Relaxed surfaces of PtHfSnSr3O9 (P21/c)

Miller indices refer to the conventional cell with roughly a = 14.0 Å, b = 5.7 Å, c = 9.9 Å, beta = 90.1°. A slab's termination, or an adsorbate's site, needn't be the most stable one. Unless it was free, the lattice is the bulk crystal's, which may come from another functional.

A (101) slab with O2H added as an adsorbate (1 H, 4 Hf, 38 O, 4 Pt, 4 Sn and 12 Sr atoms, net moment 1 μB), relaxed in r2SCAN with the first 18 atoms held:
63
Lattice="5.6938 0 0 0 17.1089 0 0 0 21.7948" pbc="T T F"
O 0.07 0.226 6.52
O 2.961 2.505 6.506
O 0.097 6.085 6.533
O 2.91 8.31 6.506
O 0.073 11.7 6.514
O 2.936 13.933 6.55
Sr 2.64 11.412 6.649
Sr 2.694 0.081 6.724
Sr 5.55 2.69 6.706
Sr 2.696 5.891 6.737
Sr 5.471 8.514 6.69
Sr 5.553 14.193 6.708
O 1.223 9.748 8.227
O 4.034 10.18 8.207
O 1.247 4.13 8.259
O 4.12 4.461 8.29
O 1.263 15.556 8.301
O 4.137 15.854 8.296
Pt 0.006 0.005 8.509
Hf 2.835 2.856 8.487
Sn 5.69 5.73 8.497
Pt 2.845 8.575 8.515
Sn 5.681 11.398 8.516
Hf 2.84 14.266 8.494
O 1.58 1.222 8.697
O 4.493 1.586 8.721
O 1.685 6.933 8.846
O 4.482 7.404 8.762
O 1.631 12.618 8.766
O 4.49 13.033 8.836
O 2.872 2.985 10.548
O 5.649 5.407 10.538
Sr 0.143 8.504 10.545
O 2.814 9.009 10.519
O 5.659 11.042 10.555
Sr 2.913 11.476 10.646
O 2.794 14.585 10.598
O 5.679 16.958 10.574
Sr 2.897 0.066 10.718
Sr 0.026 2.863 10.749
Sr 2.947 5.66 10.704
Sr 0.033 14.317 10.762
O 1.491 7.119 12.183
O 4.374 7.222 12.259
O 1.454 12.817 12.319
O 4.288 12.843 12.325
O 1.465 4.336 12.436
O 1.447 1.461 12.514
O 4.29 1.457 12.535
O 4.313 4.322 12.509
Pt 0.049 5.742 12.509
Sn 2.874 8.614 12.493
Hf 0.018 11.36 12.502
Pt 2.867 14.259 12.486
Hf 0.026 17.061 12.528
Sn 2.876 2.889 12.561
O 1.466 15.676 12.628
O 4.271 15.665 12.612
O 1.398 9.919 12.797
O 4.27 9.979 12.859
H 5.516 7.851 13.867
O 0.106 6.063 14.413
O 0.049 7.403 14.719

A (101) slab (4 Hf, 36 O, 4 Pt, 4 Sn and 12 Sr atoms), relaxed in r2SCAN with the first 18 atoms held:
60
Lattice="5.6938 0 0 0 17.1089 0 0 0 21.7948" pbc="T T F"
O 0.07 0.226 6.52
O 2.961 2.505 6.506
O 0.097 6.085 6.533
O 2.91 8.31 6.506
O 0.073 11.7 6.514
O 2.936 13.933 6.55
Sr 2.64 11.412 6.649
Sr 2.694 0.081 6.724
Sr 5.55 2.69 6.706
Sr 2.696 5.891 6.737
Sr 5.471 8.514 6.69
Sr 5.553 14.193 6.708
O 1.223 9.748 8.227
O 4.034 10.18 8.207
O 1.247 4.13 8.259
O 4.12 4.461 8.29
O 1.263 15.556 8.301
O 4.137 15.854 8.296
Pt 0.005 0 8.511
Hf 2.83 2.852 8.494
Sn 5.692 5.738 8.487
Pt 2.845 8.57 8.519
Sn 5.685 11.399 8.518
Hf 2.843 14.256 8.498
O 1.578 1.223 8.699
O 4.485 1.588 8.742
O 4.498 7.4 8.781
O 1.643 12.612 8.764
O 4.503 13.043 8.826
O 1.692 6.909 8.857
O 2.826 9 10.505
O 2.782 3.057 10.553
O 5.653 5.294 10.559
Sr 0.114 8.528 10.61
O 5.68 11.072 10.553
O 2.809 14.568 10.606
O 0.002 16.941 10.572
Sr 2.878 0.029 10.729
Sr 0.015 2.775 10.725
Sr 2.943 5.656 10.713
Sr 2.908 11.452 10.685
Sr 0.033 14.29 10.777
O 1.471 7.135 12.159
O 4.325 7.095 12.164
O 1.45 12.833 12.338
O 4.287 12.818 12.357
O 4.229 1.395 12.469
O 1.397 1.503 12.513
Pt 0.095 5.678 12.469
Sn 2.909 8.558 12.473
Hf 0.043 11.342 12.508
Pt 2.879 14.25 12.497
Hf 0.024 17.051 12.528
Sn 2.877 2.896 12.562
O 4.511 4.114 12.592
O 4.303 15.634 12.622
O 1.497 15.697 12.626
O 1.492 9.965 12.749
O 1.695 4.534 12.795
O 4.332 9.922 12.773
